Relaxed structures from a DFT study of Be on In's site at the In core of the 30° Shockley partial in InP (F-43m)

They can include metastable forms and reference structures, such as a clean host or a free molecule. Learned potentials proposed many of the starting structures, and made any amorphous part.

The defect in the dipole's cell (BeIn287P288, net moment 1 μB), relaxed in r2SCAN:
576
Lattice="22.3452 -20.4671 0.9988 21.172 20.4671 -0.9253 0 0 16.707" pbc="T T T"
P 13.006 9.789 -0.404
P 27.516 9.771 -0.254
In 15.433 10.638 -0.279
In 29.919 10.623 -0.338
P 15.461 13.203 -0.258
P 17.897 6.388 -0.226
P 25.148 6.371 -0.191
In 20.319 7.226 -0.189
In 27.559 7.213 -0.248
P 20.285 9.782 -0.206
In 22.701 10.625 -0.201
P 22.699 13.183 -0.163
In 17.888 14.046 -0.176
In 25.107 14.031 -0.197
In 25.236 3.815 -0.126
P 17.956 16.605 -0.085
P 25.128 16.588 -0.115
In 20.382 17.471 -0.061
In 15.863 0.44 0.036
In 22.947 0.414 0.029
P 13.525 -0.483 0.141
In 28.015 -2.943 0.242
In 13.55 -3.04 0.295
P 30.527 -7.23 0.394
P 32.974 -3.746 0.376
In 11.178 -6.577 0.486
In 32.946 -6.326 0.487
P 11.228 -4.059 0.495
P 8.74 -7.298 0.622
In 6.347 -3.015 0.739
In 35.406 -2.908 0.844
P 6.39 -0.449 0.874
In 4.056 0.465 0.993
P 42.936 -0.436 1.09
In 40.537 0.43 1.15
P 4.403 3.001 1.246
P 35.583 -0.371 1.251
In 6.856 3.83 1.306
P 6.92 6.387 1.421
P 33.371 3.211 1.455
In 35.808 3.88 1.483
P 9.975 -0.642 1.633
P 35.958 6.431 1.553
In 9.358 7.204 1.618
In 31.189 7.208 1.635
P 11.893 2.919 1.719
P 31.142 9.773 1.714
In 11.794 10.671 1.665
In 14.305 3.824 1.845
In 28.907 3.817 1.826
P 14.245 6.382 1.765
P 28.777 6.379 1.827
P 16.652 9.791 1.821
In 26.317 10.62 1.84
P 26.484 2.98 1.947
P 21.53 6.376 1.906
In 16.67 7.231 1.851
In 23.945 7.219 1.896
P 23.906 9.777 1.885
In 19.075 10.634 1.88
P 19.089 13.194 1.916
P 26.306 13.178 1.877
In 21.505 14.045 1.933
P 31.272 -0.442 1.982
P 19.193 2.976 1.957
In 21.61 3.82 1.974
P 21.56 16.604 2.025
In 23.973 17.467 1.999
P 24.19 -0.436 2.113
In 12.245 0.407 2.144
In 19.356 0.426 2.138
In 26.589 0.429 2.075
In 21.92 -16.619 2.247
P 16.953 -0.429 2.187
P 19.51 -17.48 2.291
P 21.999 -14.062 2.333
In 24.415 -13.212 2.34
In 21.995 -6.391 2.339
P 21.935 -3.835 2.263
In 17.104 -2.984 2.299
In 24.349 -2.987 2.271
In 33.478 0.786 2.252
In 17.18 -13.198 2.393
P 24.443 -10.652 2.372
P 17.196 -10.643 2.425
In 19.603 -9.795 2.374
In 26.863 -9.806 2.417
P 19.584 -7.239 2.358
P 26.857 -7.246 2.385
In 14.75 -6.414 2.446
P 14.71 -3.854 2.408
P 29.239 -3.832 2.359
In 31.655 -2.936 2.396
In 29.277 -6.39 2.46
In 9.963 -3.11 2.478
P 31.726 -10.687 2.562
In 12.37 -9.838 2.559
P 12.357 -7.284 2.608
P 34.162 -7.22 2.602
In 7.538 -6.449 2.718
In 36.594 -6.392 2.821
P 7.561 -3.894 2.777
In 7.822 0.425 2.804
P 36.651 -3.831 2.908
In 39.097 -3.001 3.01
P 2.96 -0.439 3.098
P 39.347 -0.451 3.224
In 0.568 0.435 3.153
In 36.956 0.392 3.319
P 8.133 2.926 3.379
P 37.039 2.973 3.532
In 10.592 3.723 3.746
In 32.398 3.978 3.706
P 10.584 6.308 3.729
In 34.768 7.265 3.655
P 32.345 6.509 3.785
In 13.001 7.212 3.835
P 13.005 9.787 3.774
In 29.943 10.619 3.814
In 27.574 7.225 3.911
P 27.531 9.783 3.918
In 15.43 10.64 3.9
P 15.452 13.205 3.923
P 15.531 2.969 3.971
P 30.048 2.972 3.955
In 17.96 3.818 4.028
In 25.258 3.82 4.028
P 17.89 6.376 3.952
P 25.164 6.377 3.98
In 20.312 7.222 3.988
P 20.287 9.782 3.969
In 22.703 10.631 3.975
P 22.714 13.193 4.011
In 17.878 14.045 4.006
In 25.125 14.048 3.978
In 30.129 0.402 4.109
P 22.845 2.974 4.064
P 17.937 16.603 4.105
P 25.188 16.611 4.059
In 20.359 17.466 4.122
P 20.598 -0.433 4.212
P 27.743 -0.45 4.203
In 15.664 0.423 4.237
In 22.996 0.423 4.197
P 23.118 -17.475 4.332
In 25.541 -16.615 4.339
In 20.727 -2.986 4.347
In 18.269 -16.627 4.375
P 25.624 -14.057 4.433
In 20.786 -13.211 4.426
P 23.208 -7.244 4.435
In 18.379 -6.394 4.449
P 18.324 -3.838 4.381
P 25.568 -3.846 4.379
In 27.986 -2.99 4.42
P 13.224 -0.439 4.369
P 18.378 -14.066 4.467
In 28.049 -13.211 4.501
P 20.808 -10.65 4.46
P 28.089 -10.648 4.517
In 15.998 -9.801 4.525
In 23.222 -9.802 4.456
P 15.977 -7.248 4.519
In 25.627 -6.401 4.462
P 32.988 -3.73 4.542
In 13.477 -2.992 4.475
P 13.602 -10.657 4.62
In 30.516 -9.797 4.629
P 30.531 -7.223 4.567
In 11.115 -6.372 4.668
In 32.949 -6.313 4.659
P 11.059 -3.777 4.687
P 8.74 -7.286 4.79
In 6.434 -3.006 4.907
In 35.449 -2.965 5.01
P 6.73 -0.444 4.997
In 4.283 0.425 5.134
In 33.592 0.694 5.074
P 42.866 -0.44 5.286
In 40.475 0.434 5.358
P 4.436 2.98 5.411
P 35.818 -0.462 5.452
In 6.877 3.813 5.463
P 6.929 6.376 5.584
In 35.939 3.905 5.663
P 35.977 6.452 5.737
P 33.549 3.132 5.831
In 9.361 7.204 5.786
In 11.793 10.674 5.84
P 11.843 2.885 5.926
P 14.231 6.359 5.946
In 31.152 7.28 5.896
P 31.134 9.826 5.913
In 14.278 3.794 6.034
In 28.838 3.828 6.025
P 28.766 6.386 6.004
In 16.66 7.218 6.027
P 16.649 9.78 5.996
In 26.318 10.614 6.013
P 19.203 2.978 6.127
P 26.439 2.97 6.138
In 21.619 3.821 6.141
P 21.533 6.376 6.079
In 23.947 7.217 6.066
P 23.907 9.774 6.058
In 19.072 10.627 6.055
P 19.092 13.187 6.088
P 26.302 13.17 6.056
In 21.509 14.043 6.105
P 31.496 -0.368 6.184
P 21.569 16.603 6.19
In 23.981 17.476 6.157
P 16.975 -0.435 6.282
P 24.174 -0.441 6.313
In 19.371 0.427 6.27
In 26.57 0.418 6.287
In 21.899 -16.616 6.421
P 19.482 -17.475 6.457
P 21.992 -14.058 6.509
In 24.407 -13.202 6.518
P 24.443 -10.643 6.547
P 19.584 -7.234 6.543
In 21.996 -6.392 6.521
P 14.713 -3.857 6.535
P 21.932 -3.836 6.451
P 29.264 -3.814 6.53
In 17.105 -2.988 6.455
In 24.345 -2.992 6.454
In 17.204 -13.185 6.57
P 17.204 -10.632 6.611
In 19.611 -9.79 6.556
In 26.866 -9.798 6.596
P 26.867 -7.237 6.562
In 14.759 -6.413 6.604
In 29.29 -6.377 6.635
In 31.682 -2.895 6.562
In 12.105 0.399 6.564
P 31.727 -10.687 6.736
In 12.377 -9.829 6.699
P 12.362 -7.279 6.698
P 34.158 -7.217 6.777
In 7.535 -6.469 6.899
In 9.928 -3.109 6.916
In 36.592 -6.4 7.013
P 7.53 -3.917 6.995
P 36.642 -3.839 7.117
In 39.082 -2.99 7.201
P 2.993 -0.428 7.189
In 7.679 0.441 7.23
In 0.596 0.437 7.274
P 39.293 -0.437 7.453
In 36.905 0.471 7.567
P 8.088 2.961 7.579
P 9.932 -0.634 7.741
P 37.083 3.018 7.754
In 34.765 7.287 7.837
In 10.56 3.742 7.942
P 10.574 6.321 7.907
P 13.005 9.789 7.948
In 32.378 3.905 7.956
P 32.361 6.456 7.973
In 12.996 7.215 8.011
In 29.915 10.631 8.013
P 15.564 2.976 8.144
P 30.015 3.005 8.143
P 17.899 6.389 8.127
In 27.557 7.215 8.099
P 20.288 9.782 8.146
P 27.517 9.772 8.098
In 15.434 10.633 8.078
P 15.463 13.197 8.102
In 30.227 0.465 8.233
P 22.822 2.968 8.248
In 17.98 3.837 8.2
In 25.229 3.818 8.221
P 25.149 6.373 8.161
In 20.32 7.225 8.163
In 22.704 10.624 8.151
P 22.701 13.183 8.189
In 17.889 14.044 8.179
In 25.11 14.03 8.154
P 25.13 16.587 8.237
P 17.958 16.604 8.272
In 20.384 17.471 8.295
P 20.544 -0.43 8.396
P 27.829 -0.431 8.367
In 15.864 0.442 8.389
In 22.95 0.415 8.381
P 23.118 -17.473 8.496
In 25.546 -16.617 8.497
In 20.706 -2.983 8.525
P 13.525 -0.481 8.494
In 18.319 -16.614 8.576
P 25.626 -14.06 8.598
In 20.796 -13.204 8.608
P 20.818 -10.645 8.64
In 23.231 -9.797 8.636
P 23.218 -7.239 8.613
In 18.365 -6.388 8.628
In 25.637 -6.393 8.638
P 18.299 -3.831 8.56
P 25.585 -3.835 8.555
In 13.551 -3.038 8.648
In 28.004 -2.979 8.589
P 18.389 -14.055 8.65
In 28.055 -13.225 8.667
P 28.089 -10.658 8.691
In 15.986 -9.793 8.704
P 15.957 -7.235 8.7
P 30.527 -7.229 8.745
P 32.967 -3.739 8.723
P 13.576 -10.625 8.8
In 30.515 -9.804 8.805
In 11.179 -6.573 8.838
In 32.945 -6.323 8.837
P 11.229 -4.056 8.848
P 8.741 -7.292 8.974
In 6.35 -3.019 9.092
In 35.406 -2.946 9.195
P 6.391 -0.452 9.226
In 4.057 0.464 9.345
P 42.945 -0.437 9.452
In 40.551 0.432 9.515
P 35.637 -0.402 9.627
P 4.401 3.001 9.596
In 6.854 3.83 9.658
P 6.919 6.387 9.774
In 35.943 3.91 9.877
P 35.97 6.453 9.914
P 9.975 -0.643 9.985
In 9.357 7.203 9.971
In 11.793 10.67 10.018
P 11.894 2.919 10.072
P 33.525 3.18 10.115
P 14.246 6.382 10.117
In 31.152 7.277 10.071
P 31.134 9.824 10.089
In 14.306 3.824 10.198
P 28.765 6.389 10.186
In 16.671 7.229 10.205
P 16.654 9.788 10.177
P 23.909 9.776 10.238
In 19.076 10.631 10.233
In 26.319 10.62 10.196
P 26.308 13.178 10.23
P 19.197 2.978 10.312
P 26.436 2.971 10.318
In 21.615 3.821 10.332
In 28.831 3.834 10.251
P 21.531 6.376 10.26
In 23.945 7.219 10.252
P 19.092 13.191 10.269
In 21.508 14.042 10.286
P 31.312 -0.442 10.41
In 26.587 0.42 10.432
P 21.564 16.602 10.378
In 23.977 17.465 10.352
P 16.953 -0.426 10.54
P 24.187 -0.44 10.467
In 12.245 0.407 10.497
In 19.355 0.428 10.49
In 21.919 -16.619 10.604
P 21.934 -3.835 10.618
In 24.347 -2.991 10.626
In 33.541 0.705 10.565
P 19.506 -17.477 10.656
P 21.999 -14.061 10.689
In 17.202 -13.186 10.75
In 24.416 -13.211 10.695
P 24.443 -10.651 10.726
In 19.61 -9.791 10.729
P 19.586 -7.235 10.712
P 26.859 -7.245 10.74
In 21.997 -6.39 10.694
P 29.24 -3.832 10.714
In 17.105 -2.98 10.654
P 17.203 -10.633 10.78
In 26.864 -9.806 10.771
In 14.753 -6.406 10.803
In 29.281 -6.394 10.815
P 14.712 -3.848 10.763
In 9.964 -3.11 10.832
In 31.665 -2.966 10.766
P 31.725 -10.687 10.916
In 12.376 -9.823 10.923
P 12.359 -7.272 10.964
P 34.16 -7.22 10.953
In 7.541 -6.453 11.077
P 7.562 -3.897 11.132
In 36.594 -6.398 11.18
In 7.823 0.424 11.156
P 36.648 -3.834 11.272
In 39.097 -3.007 11.366
P 2.968 -0.441 11.453
In 0.579 0.436 11.511
P 39.349 -0.454 11.589
In 36.981 0.428 11.687
P 8.133 2.926 11.73
P 37.063 2.99 11.958
In 34.77 7.266 12.028
In 10.592 3.722 12.099
P 10.584 6.308 12.082
P 13.005 9.786 12.126
P 32.343 6.515 12.169
In 13.001 7.211 12.188
In 29.94 10.623 12.207
P 15.531 2.969 12.325
P 30.022 2.989 12.339
In 32.368 3.991 12.277
P 17.89 6.375 12.306
P 25.16 6.378 12.339
In 20.312 7.221 12.342
In 27.567 7.231 12.286
P 20.288 9.78 12.323
P 27.528 9.787 12.277
In 15.43 10.639 12.255
In 22.704 10.63 12.329
P 15.453 13.205 12.28
In 25.127 14.047 12.332
P 22.843 2.975 12.428
In 17.96 3.817 12.383
In 25.255 3.823 12.417
P 22.715 13.191 12.365
In 17.881 14.042 12.359
P 25.19 16.61 12.413
In 22.989 0.423 12.549
In 30.102 0.43 12.494
P 17.94 16.601 12.459
In 20.363 17.463 12.476
P 27.734 -0.452 12.562
P 20.593 -0.434 12.564
In 15.664 0.423 12.591
P 23.123 -17.474 12.687
In 25.545 -16.615 12.692
P 18.323 -3.839 12.735
P 25.568 -3.845 12.735
In 20.725 -2.987 12.702
P 13.223 -0.439 12.723
In 18.297 -16.618 12.762
P 18.382 -14.059 12.829
P 25.625 -14.057 12.787
In 20.791 -13.207 12.784
P 20.81 -10.648 12.817
In 23.224 -9.8 12.811
P 23.208 -7.242 12.791
In 18.379 -6.395 12.804
In 25.627 -6.401 12.817
In 13.476 -2.992 12.831
In 27.987 -2.993 12.778
In 28.05 -13.212 12.855
P 28.088 -10.649 12.872
In 15.998 -9.801 12.882
P 15.977 -7.248 12.874
P 30.528 -7.226 12.925
P 32.978 -3.747 12.91
P 13.6 -10.657 12.979
In 30.515 -9.8 12.984
In 11.115 -6.371 13.029
In 32.949 -6.332 13.018
P 11.059 -3.776 13.043
P 8.739 -7.282 13.157
In 6.435 -3.006 13.26
In 35.425 -2.963 13.359
P 6.735 -0.444 13.351
In 4.289 0.424 13.489
P 42.873 -0.444 13.64
In 40.487 0.436 13.717
P 35.744 -0.427 13.77
In 33.528 0.797 13.762
P 4.44 2.98 13.764
In 6.88 3.813 13.816
P 6.931 6.376 13.938
In 35.852 3.897 14.071
P 35.961 6.442 14.105
In 9.363 7.204 14.14
In 11.795 10.671 14.195
P 11.842 2.885 14.279
P 14.231 6.359 14.299
In 31.179 7.223 14.336
P 16.649 9.78 14.35
P 31.139 9.784 14.286
In 14.277 3.794 14.388
P 21.531 6.375 14.435
P 28.765 6.39 14.364
In 16.659 7.217 14.381
In 23.945 7.217 14.426
P 23.904 9.774 14.414
In 19.073 10.626 14.408
In 26.315 10.615 14.374
P 19.093 13.186 14.442
P 26.3 13.171 14.412
P 19.199 2.975 14.483
P 26.473 2.981 14.51
P 33.429 3.223 14.462
In 21.614 3.82 14.502
In 28.89 3.834 14.476
In 21.51 14.042 14.458
P 21.571 16.602 14.544
In 23.982 17.475 14.51
P 16.973 -0.439 14.637
P 31.429 -0.395 14.558
In 19.368 0.424 14.625
In 26.552 0.429 14.646
P 24.162 -0.44 14.662
P 19.505 -17.476 14.829
In 21.916 -16.614 14.781
P 21.932 -3.837 14.805
In 17.102 -2.992 14.81
In 24.345 -2.99 14.811
P 21.996 -14.056 14.866
In 17.189 -13.195 14.932
In 24.411 -13.2 14.873
P 24.444 -10.642 14.902
In 19.604 -9.795 14.912
P 19.581 -7.238 14.898
P 26.865 -7.235 14.917
In 21.993 -6.393 14.876
P 14.711 -3.864 14.89
P 29.257 -3.814 14.891
In 31.679 -2.924 14.941
In 12.105 0.399 14.919
P 17.197 -10.64 14.966
In 26.866 -9.797 14.952
In 14.755 -6.421 14.962
In 29.288 -6.379 14.995
P 31.728 -10.688 15.09
In 12.37 -9.843 15.066
P 12.359 -7.29 15.055
P 34.161 -7.221 15.134
In 7.531 -6.463 15.261
In 9.927 -3.108 15.272
In 36.589 -6.385 15.362
P 7.529 -3.913 15.352
P 36.632 -3.819 15.465
In 39.079 -2.991 15.55
P 2.998 -0.429 15.542
In 0.601 0.436 15.628
In 7.68 0.442 15.585
P 39.271 -0.435 15.788
In 36.881 0.474 15.927
P 8.089 2.962 15.934
P 9.932 -0.633 16.097
P 37.077 3.018 16.113
In 34.675 7.205 16.203
In 10.56 3.742 16.296
P 32.352 6.157 16.319
P 10.575 6.322 16.261
Be 32.34 3.92 16.361
In 12.997 7.215 16.365
P 15.56 2.975 16.498
P 30.278 3.118 16.487
In 30.209 0.573 16.596
P 22.825 2.967 16.603
In 17.976 3.836 16.554
P 20.541 -0.435 16.75
P 27.829 -0.392 16.707
P 23.13 -17.475 16.854
In 18.306 -16.614 16.929
In 25.554 -16.617 16.852
P 18.294 -3.841 16.914
P 25.596 -3.821 16.909
In 20.702 -2.988 16.879
P 18.386 -14.056 17.006
P 25.628 -14.059 16.953
In 20.792 -13.204 16.962
In 28.057 -13.224 17.021
P 28.09 -10.658 17.045
P 20.818 -10.645 16.993
In 23.231 -9.793 16.99
P 23.221 -7.234 16.967
In 18.353 -6.401 16.982
In 25.639 -6.381 16.993
In 15.958 -9.826 17.059
P 15.947 -7.261 17.054
P 13.553 -10.686 17.154
In 30.515 -9.805 17.159
